Relaxed surfaces of AsTe2Cs7 (P63/mmc)

Miller indices refer to the conventional cell with roughly a = 6.2 Å, c = 31.8 Å. A slab's termination, or an adsorbate's site, needn't be the most stable one. Unless it was free, the lattice is the bulk crystal's, which may come from another functional.

A (0001) slab (2 As, 14 Cs and 4 Te atoms), relaxed in r2SCAN+rVV10 with the first 13 atoms held:
20
Lattice="6.1811 0 0 -3.0906 5.353 0 0 0 46.656" pbc="T T F"
Cs 0 0 14.019
Te 3.091 1.784 15.528
Cs 0 3.569 16.866
Cs 3.091 1.784 19.387
Te 0 3.569 20.726
Cs 0 0 22.235
Cs 0 3.569 24.421
As 0 0 26.242
Cs 3.091 1.784 26.242
Cs 0 3.569 28.063
Cs 0 0 30.25
Te 0 3.569 31.759
Cs 3.091 1.784 33.098
Cs 3.091 1.784 8.057
As 0 0 10.07
Cs 0 3.569 10.063
Cs 3.091 1.784 11.817
Cs 0 3.569 35.604
Te 3.091 1.784 36.981
Cs 0 0 38.295

A (0001) slab (2 As, 14 Cs and 4 Te atoms), relaxed in r2SCAN+rVV10:
20
Lattice="6.1811 0 0 -3.0906 5.353 0 0 0 46.3219" pbc="T T F"
Cs 0 3.569 8.193
Te 3.091 1.784 9.502
Cs 0 0 11.047
Cs 3.091 1.784 13.222
As 0 0 15.049
Cs 0 3.569 15.066
Cs 3.091 1.784 16.868
Cs 0 0 19.048
Te 3.091 1.784 20.561
Cs 0 3.569 21.903
Cs 3.091 1.784 24.419
Te 0 3.569 25.76
Cs 0 0 27.274
Cs 0 3.569 29.453
As 0 0 31.273
Cs 3.091 1.784 31.256
Cs 0 3.569 33.1
Cs 0 0 35.275
Te 0 3.569 36.82
Cs 3.091 1.784 38.129

A (10-10) slab (4 As, 28 Cs and 8 Te atoms), relaxed in r2SCAN+rVV10 with the first 20 atoms held:
40
Lattice="6.1811 0 0 0 32.4624 0 0 0 30.6548" pbc="T T F"
Cs 3.091 1.26 13.543
Cs 3.091 8.116 13.543
Cs 3.091 14.971 13.543
Te 3.091 18.83 13.543
Cs 3.091 22.526 13.543
Cs 3.091 26.168 13.543
Te 3.091 29.863 13.543
Cs 0 4.108 15.327
As 0 8.116 15.327
Cs 0 12.123 15.327
Cs 0 20.339 15.327
As 0 24.347 15.327
Cs 0 28.354 15.327
Te 3.091 2.599 17.112
Cs 3.091 6.294 17.112
Cs 3.091 9.937 17.112
Te 3.091 13.632 17.112
Cs 3.091 17.491 17.112
Cs 3.091 24.347 17.112
Cs 3.091 31.202 17.112
Cs 0 8.116 8.038
Cs 3.091 4.168 9.964
As 3.091 8.116 10.043
Cs 3.091 12.063 9.964
Te 0 2.596 11.7
Te 0 13.635 11.7
Cs 0 6.292 11.817
Cs 0 9.939 11.817
Cs 0 17.49 11.759
Cs 0 31.203 11.759
Cs 0 22.523 18.837
Cs 0 26.171 18.837
Cs 0 1.259 18.896
Cs 0 14.972 18.896
Te 0 18.827 18.954
Te 0 29.866 18.954
As 3.091 24.347 20.611
Cs 3.091 20.4 20.691
Cs 3.091 28.294 20.691
Cs 0 24.347 22.617

A (21-30) slab (12 As, 84 Cs and 24 Te atoms), relaxed in r2SCAN+rVV10 with the first 46 atoms held:
120
Lattice="16.3538 0 0 0 32.4624 0 0 0 29.8684" pbc="T T F"
Cs 9.345 4.108 12.911
As 9.345 8.116 12.911
Cs 9.345 12.123 12.911
Cs 9.345 20.339 12.911
As 9.345 24.347 12.911
Cs 9.345 28.354 12.911
Te 12.849 2.599 13.585
Cs 12.849 6.294 13.585
Cs 12.849 9.937 13.585
Te 12.849 13.632 13.585
Cs 12.849 17.491 13.585
Cs 12.849 24.347 13.585
Cs 12.849 31.202 13.585
Cs 0 1.26 14.26
Cs 0 8.116 14.26
Cs 0 14.971 14.26
Te 0 18.83 14.26
Cs 0 22.526 14.26
Cs 0 26.168 14.26
Te 0 29.863 14.26
Cs 3.504 4.108 14.934
As 3.504 8.116 14.934
Cs 3.504 12.123 14.934
Cs 3.504 20.339 14.934
As 3.504 24.347 14.934
Cs 3.504 28.354 14.934
Te 7.009 2.599 15.609
Cs 7.009 6.294 15.609
Cs 7.009 9.937 15.609
Te 7.009 13.632 15.609
Cs 7.009 17.491 15.609
Cs 7.009 24.347 15.609
Cs 7.009 31.202 15.609
Cs 10.513 1.26 16.283
Cs 10.513 8.116 16.283
Cs 10.513 14.971 16.283
Te 10.513 18.83 16.283
Cs 10.513 22.526 16.283
Cs 10.513 26.168 16.283
Te 10.513 29.863 16.283
Cs 14.018 4.108 16.957
As 14.018 8.116 16.957
Cs 14.018 12.123 16.957
Cs 14.018 20.339 16.957
As 14.018 24.347 16.957
Cs 14.018 28.354 16.957
Cs 1.207 8.116 8.024
Cs 4.566 4.101 8.809
Cs 4.566 12.13 8.809
As 4.583 8.116 9.221
Cs 7.875 6.219 9.523
Cs 7.875 10.012 9.523
Cs 8.087 17.511 9.508
Cs 8.087 31.183 9.508
Te 8.031 2.559 9.687
Te 8.031 13.672 9.687
Cs 11.953 8.116 9.921
Cs 11.496 1.181 10.243
Cs 11.496 15.051 10.243
Cs 11.477 22.477 10.159
Cs 11.477 26.216 10.159
Te 11.603 18.824 10.333
Te 11.603 29.869 10.333
Cs 15.006 20.537 10.825
Cs 15.006 28.157 10.825
Cs 15.269 4.266 10.93
Cs 15.269 11.966 10.93
As 15.258 8.116 10.955
Cs 2.058 24.347 11.009
As 15.03 24.347 11.039
Te 2.265 2.589 11.507
Te 2.265 13.642 11.507
Cs 2.361 17.427 11.557
Cs 2.361 31.267 11.557
Cs 2.406 6.299 11.674
Cs 2.406 9.932 11.674
Te 5.797 18.819 12.245
Cs 6.016 22.469 12.249
Cs 6.016 26.224 12.249
Te 5.797 29.875 12.245
Cs 5.754 1.268 12.319
Cs 5.754 14.963 12.319
Cs 5.885 8.116 12.405
Cs 1.254 17.499 17.55
Cs 1.123 24.347 17.463
Cs 1.254 31.194 17.55
Te 1.212 2.588 17.623
Cs 0.993 6.238 17.619
Cs 0.993 9.993 17.619
Te 1.212 13.644 17.623
Cs 4.603 22.53 18.195
Cs 4.603 26.164 18.195
Cs 4.648 1.196 18.311
Cs 4.648 15.035 18.311
Te 4.744 18.82 18.361
Te 4.744 29.873 18.361
As 8.332 8.116 18.83
Cs 4.95 8.116 18.86
Cs 8.093 20.497 18.938
As 8.105 24.347 18.913
Cs 8.093 28.197 18.938
Cs 8.356 4.306 19.043
Cs 8.356 11.926 19.043
Te 11.759 2.593 19.536
Te 11.759 13.638 19.536
Cs 11.867 17.412 19.626
Cs 11.867 31.282 19.626
Cs 11.885 6.246 19.71
Cs 11.885 9.985 19.71
Cs 11.409 24.347 19.947
Te 15.331 18.79 20.181
Te 15.331 29.904 20.181
Cs 15.487 22.45 20.345
Cs 15.487 26.243 20.345
Cs 15.276 1.279 20.361
Cs 15.276 14.952 20.361
As 2.425 24.347 20.647
Cs 2.443 20.332 21.059
Cs 2.443 28.361 21.059
Cs 5.801 24.347 21.845

A (21-30) slab (12 As, 84 Cs and 24 Te atoms), relaxed in r2SCAN+rVV10 with the first 40 atoms held:
120
Lattice="16.3538 0 0 0 32.4624 0 0 0 27.8451" pbc="T T F"
Cs 5.841 1.26 12.237
Cs 5.841 8.116 12.237
Cs 5.841 14.971 12.237
Te 5.841 18.83 12.237
Cs 5.841 22.526 12.237
Cs 5.841 26.168 12.237
Te 5.841 29.863 12.237
Cs 9.345 4.108 12.911
As 9.345 8.116 12.911
Cs 9.345 12.123 12.911
Cs 9.345 20.339 12.911
As 9.345 24.347 12.911
Cs 9.345 28.354 12.911
Te 12.849 2.599 13.585
Cs 12.849 6.294 13.585
Cs 12.849 9.937 13.585
Te 12.849 13.632 13.585
Cs 12.849 17.491 13.585
Cs 12.849 24.347 13.585
Cs 12.849 31.202 13.585
Cs 0 1.26 14.26
Cs 0 8.116 14.26
Cs 0 14.971 14.26
Te 0 18.83 14.26
Cs 0 22.526 14.26
Cs 0 26.168 14.26
Te 0 29.863 14.26
Cs 3.504 4.108 14.934
As 3.504 8.116 14.934
Cs 3.504 12.123 14.934
Cs 3.504 20.339 14.934
As 3.504 24.347 14.934
Cs 3.504 28.354 14.934
Te 7.009 2.599 15.609
Cs 7.009 6.294 15.609
Cs 7.009 9.937 15.609
Te 7.009 13.632 15.609
Cs 7.009 17.491 15.609
Cs 7.009 24.347 15.609
Cs 7.009 31.202 15.609
Cs 1.444 0.745 8.02
Cs 1.168 8.116 8.001
Cs 1.444 15.486 8.02
Cs 1.05 22.49 8.23
Cs 1.05 26.204 8.23
Te 1.564 18.947 8.487
Te 1.564 29.746 8.487
Cs 4.683 4.339 8.682
Cs 4.683 11.892 8.682
Cs 4.792 20.664 8.779
Cs 4.792 28.029 8.779
As 4.59 8.116 9.087
Cs 7.989 24.347 9.147
As 4.566 24.347 9.193
Cs 8.01 6.247 9.532
Cs 8.01 9.984 9.532
Cs 8.078 17.404 9.473
Cs 8.078 31.289 9.473
Te 8.07 2.635 9.622
Te 8.07 13.596 9.622
Cs 11.98 8.116 9.913
Cs 11.525 1.249 10.205
Cs 11.525 14.982 10.205
Cs 11.923 22.404 10.161
Cs 11.923 26.29 10.161
Te 11.486 18.712 10.353
Te 11.486 29.981 10.353
Cs 15.125 19.964 10.722
Cs 15.125 28.73 10.722
As 15.072 24.347 10.782
As 15.269 8.116 10.934
Cs 15.222 4.334 10.978
Cs 15.222 11.897 10.978
Te 2.242 2.612 11.208
Te 2.242 13.619 11.208
Cs 2.405 6.295 11.65
Cs 2.405 9.936 11.65
Cs 2.199 24.347 11.646
Cs 2.438 17.463 11.742
Cs 2.438 31.231 11.742
Cs 10.411 1.232 16.103
Cs 10.411 15 16.103
Cs 10.65 8.116 16.199
Cs 10.444 22.526 16.195
Cs 10.444 26.168 16.195
Te 10.607 18.843 16.637
Te 10.607 29.85 16.637
Cs 13.981 20.566 16.868
As 13.935 24.347 16.911
Cs 13.981 28.128 16.868
Cs 14.078 3.733 17.123
As 14.131 8.116 17.064
Cs 14.078 12.499 17.123
Te 1.363 2.481 17.492
Te 1.363 13.75 17.492
Cs 1.324 17.48 17.64
Cs 1.324 31.214 17.64
Cs 0.927 6.172 17.684
Cs 0.927 10.059 17.684
Cs 0.869 24.347 17.932
Te 4.779 18.866 18.223
Te 4.779 29.827 18.223
Cs 4.84 22.478 18.314
Cs 4.84 26.215 18.314
Cs 4.771 1.173 18.372
Cs 4.771 15.058 18.372
Cs 4.861 8.116 18.698
As 8.283 8.116 18.652
As 8.259 24.347 18.758
Cs 8.058 4.433 19.066
Cs 8.058 11.798 19.066
Cs 8.166 20.57 19.163
Cs 8.166 28.123 19.163
Te 11.285 2.716 19.358
Te 11.285 13.515 19.358
Cs 11.8 6.258 19.615
Cs 11.8 9.973 19.615
Cs 11.406 16.976 19.825
Cs 11.681 24.347 19.845
Cs 11.406 31.718 19.825

A (41-50) slab (18 As, 126 Cs and 36 Te atoms), relaxed in r2SCAN+rVV10 with the first 80 atoms held:
180
Lattice="28.3256 0 0 0 32.4624 0 0 0 29.2294" pbc="T T F"
Cs 22.93 1.26 12.863
Te 13.488 2.599 12.863
Cs 4.047 4.108 12.863
Cs 13.488 6.294 12.863
As 4.047 8.116 12.863
Cs 22.93 8.116 12.863
Cs 13.488 9.937 12.863
Cs 4.047 12.123 12.863
Te 13.488 13.632 12.863
Cs 22.93 14.971 12.863
Cs 13.488 17.491 12.863
Te 22.93 18.83 12.863
Cs 4.047 20.339 12.863
Cs 22.93 22.526 12.863
As 4.047 24.347 12.863
Cs 13.488 24.347 12.863
Cs 22.93 26.168 12.863
Cs 4.047 28.354 12.863
Te 22.93 29.863 12.863
Cs 13.488 31.202 12.863
Cs 16.86 1.26 14.031
Te 7.419 2.599 14.031
Cs 26.302 4.108 14.031
Cs 7.419 6.294 14.031
Cs 16.86 8.116 14.031
As 26.302 8.116 14.031
Cs 7.419 9.937 14.031
Cs 26.302 12.123 14.031
Te 7.419 13.632 14.031
Cs 16.86 14.971 14.031
Cs 7.419 17.491 14.031
Te 16.86 18.83 14.031
Cs 26.302 20.339 14.031
Cs 16.86 22.526 14.031
Cs 7.419 24.347 14.031
As 26.302 24.347 14.031
Cs 16.86 26.168 14.031
Cs 26.302 28.354 14.031
Te 16.86 29.863 14.031
Cs 7.419 31.202 14.031
Cs 10.791 1.26 15.199
Te 1.349 2.599 15.199
Cs 20.233 4.108 15.199
Cs 1.349 6.294 15.199
Cs 10.791 8.116 15.199
As 20.233 8.116 15.199
Cs 1.349 9.937 15.199
Cs 20.233 12.123 15.199
Te 1.349 13.632 15.199
Cs 10.791 14.971 15.199
Cs 1.349 17.491 15.199
Te 10.791 18.83 15.199
Cs 20.233 20.339 15.199
Cs 10.791 22.526 15.199
Cs 1.349 24.347 15.199
As 20.233 24.347 15.199
Cs 10.791 26.168 15.199
Cs 20.233 28.354 15.199
Te 10.791 29.863 15.199
Cs 1.349 31.202 15.199
Cs 4.721 1.26 16.367
Te 23.605 2.599 16.367
Cs 14.163 4.108 16.367
Cs 23.605 6.294 16.367
Cs 4.721 8.116 16.367
As 14.163 8.116 16.367
Cs 23.605 9.937 16.367
Cs 14.163 12.123 16.367
Te 23.605 13.632 16.367
Cs 4.721 14.971 16.367
Cs 23.605 17.491 16.367
Te 4.721 18.83 16.367
Cs 14.163 20.339 16.367
Cs 4.721 22.526 16.367
As 14.163 24.347 16.367
Cs 23.605 24.347 16.367
Cs 4.721 26.168 16.367
Cs 14.163 28.354 16.367
Te 4.721 29.863 16.367
Cs 23.605 31.202 16.367
Cs 0.037 4.086 8.122
Cs 0.037 12.145 8.122
As 0.313 8.116 8.564
Cs 22.228 4.187 9.276
Cs 3.335 6.192 9.335
Cs 3.335 10.04 9.335
Cs 22.228 12.044 9.276
Cs 3.332 17.55 9.334
Cs 3.332 31.144 9.334
Cs 3.266 24.347 9.415
Te 3.287 2.512 9.513
Te 3.287 13.719 9.513
As 22.344 8.116 9.667
Cs 25.626 6.316 10.148
Cs 25.626 9.915 10.148
Cs 25.703 24.347 10.212
Cs 7.088 8.116 10.259
Cs 16.123 4.227 10.447
Cs 16.123 12.004 10.447
Cs 25.588 17.48 10.449
Cs 25.588 31.214 10.449
Cs 6.627 1.142 10.516
Te 25.572 2.619 10.45
Te 25.572 13.612 10.45
Cs 6.627 15.089 10.516
Cs 7.054 22.464 10.478
Cs 7.054 26.229 10.478
Te 6.758 18.875 10.649
Te 6.758 29.818 10.649
As 16.15 8.116 10.905
Cs 19.556 24.347 11.268
Cs 19.484 6.317 11.352
Cs 19.484 9.914 11.352
Te 19.525 2.616 11.649
Te 19.525 13.616 11.649
Cs 19.555 17.474 11.642
Cs 19.555 31.22 11.642
Cs 0.559 1.268 11.746
Cs 10.227 4.308 11.712
Cs 10.227 11.923 11.712
Cs 0.559 14.964 11.746
Te 0.637 18.796 11.687
Cs 10.161 20.451 11.672
Cs 10.161 28.242 11.672
Te 0.637 29.897 11.687
Cs 0.648 8.116 11.824
As 9.99 8.116 11.948
As 10.077 24.347 11.904
Cs 0.69 22.385 12.047
Cs 0.69 26.308 12.047
Cs 17.519 6.154 17.182
Cs 17.519 10.077 17.182
As 8.132 8.116 17.325
As 8.219 24.347 17.281
Cs 17.561 24.347 17.405
Te 17.572 2.565 17.542
Te 17.572 13.666 17.542
Cs 17.651 17.499 17.483
Cs 7.982 20.54 17.517
Cs 7.982 28.154 17.517
Cs 17.651 31.195 17.483
Cs 26.98 1.242 17.587
Cs 8.048 4.22 17.557
Cs 8.048 12.011 17.557
Cs 26.98 14.989 17.587
Te 27.01 18.847 17.581
Te 27.01 29.847 17.581
Cs 27.051 22.548 17.878
Cs 27.051 26.145 17.878
Cs 26.979 8.116 17.962
As 2.059 24.347 18.324
Te 11.451 2.644 18.58
Te 11.451 13.587 18.58
Cs 11.582 17.374 18.713
Cs 11.582 31.32 18.713
Cs 20.947 1.248 18.78
Cs 11.156 6.233 18.751
Cs 11.156 9.998 18.751
Cs 20.947 14.983 18.78
Te 20.963 18.85 18.779
Cs 2.087 20.458 18.782
Cs 2.087 28.235 18.782
Te 20.963 29.844 18.779
Cs 20.832 8.116 19.017
Cs 11.121 24.347 18.971
Cs 20.908 22.547 19.081
Cs 20.908 26.146 19.081
As 24.191 24.347 19.562
Te 14.923 18.743 19.716
Te 14.923 29.95 19.716
Cs 14.943 8.116 19.814
Cs 14.877 1.318 19.896
Cs 14.877 14.913 19.896
Cs 14.874 22.423 19.895
Cs 14.874 26.271 19.895
Cs 24.307 20.419 19.954
Cs 24.307 28.275 19.954
As 17.897 24.347 20.665
Cs 18.172 20.317 21.108
Cs 18.172 28.377 21.108

A (0001) slab (4 As, 28 Cs and 8 Te atoms), relaxed in r2SCAN+rVV10 with the first 20 atoms held:
40
Lattice="6.1811 0 0 -3.0906 5.353 0 0 0 78.7843" pbc="T T F"
Cs 3.091 1.784 24.421
Te 0 3.569 25.76
Cs 0 0 27.269
Cs 0 3.569 29.455
As 0 0 31.277
Cs 3.091 1.784 31.277
Cs 0 3.569 33.098
Cs 0 0 35.284
Te 0 3.569 36.793
Cs 3.091 1.784 38.132
Cs 0 3.569 40.652
Te 3.091 1.784 41.991
Cs 0 0 43.5
Cs 3.091 1.784 45.687
As 0 0 47.508
Cs 0 3.569 47.508
Cs 3.091 1.784 49.329
Cs 0 0 51.515
Te 3.091 1.784 53.024
Cs 0 3.569 54.363
Cs 0 3.569 8.193
Te 3.091 1.784 9.502
Cs 0 0 11.047
Cs 3.091 1.784 13.222
As 0 0 15.049
Cs 0 3.569 15.066
Cs 3.091 1.784 16.868
Cs 0 0 19.048
Te 3.091 1.784 20.561
Cs 0 3.569 21.903
Cs 3.091 1.784 56.882
Te 0 3.569 58.223
Cs 0 0 59.737
Cs 0 3.569 61.916
As 0 0 63.735
Cs 3.091 1.784 63.718
Cs 0 3.569 65.563
Cs 0 0 67.738
Te 0 3.569 69.282
Cs 3.091 1.784 70.592
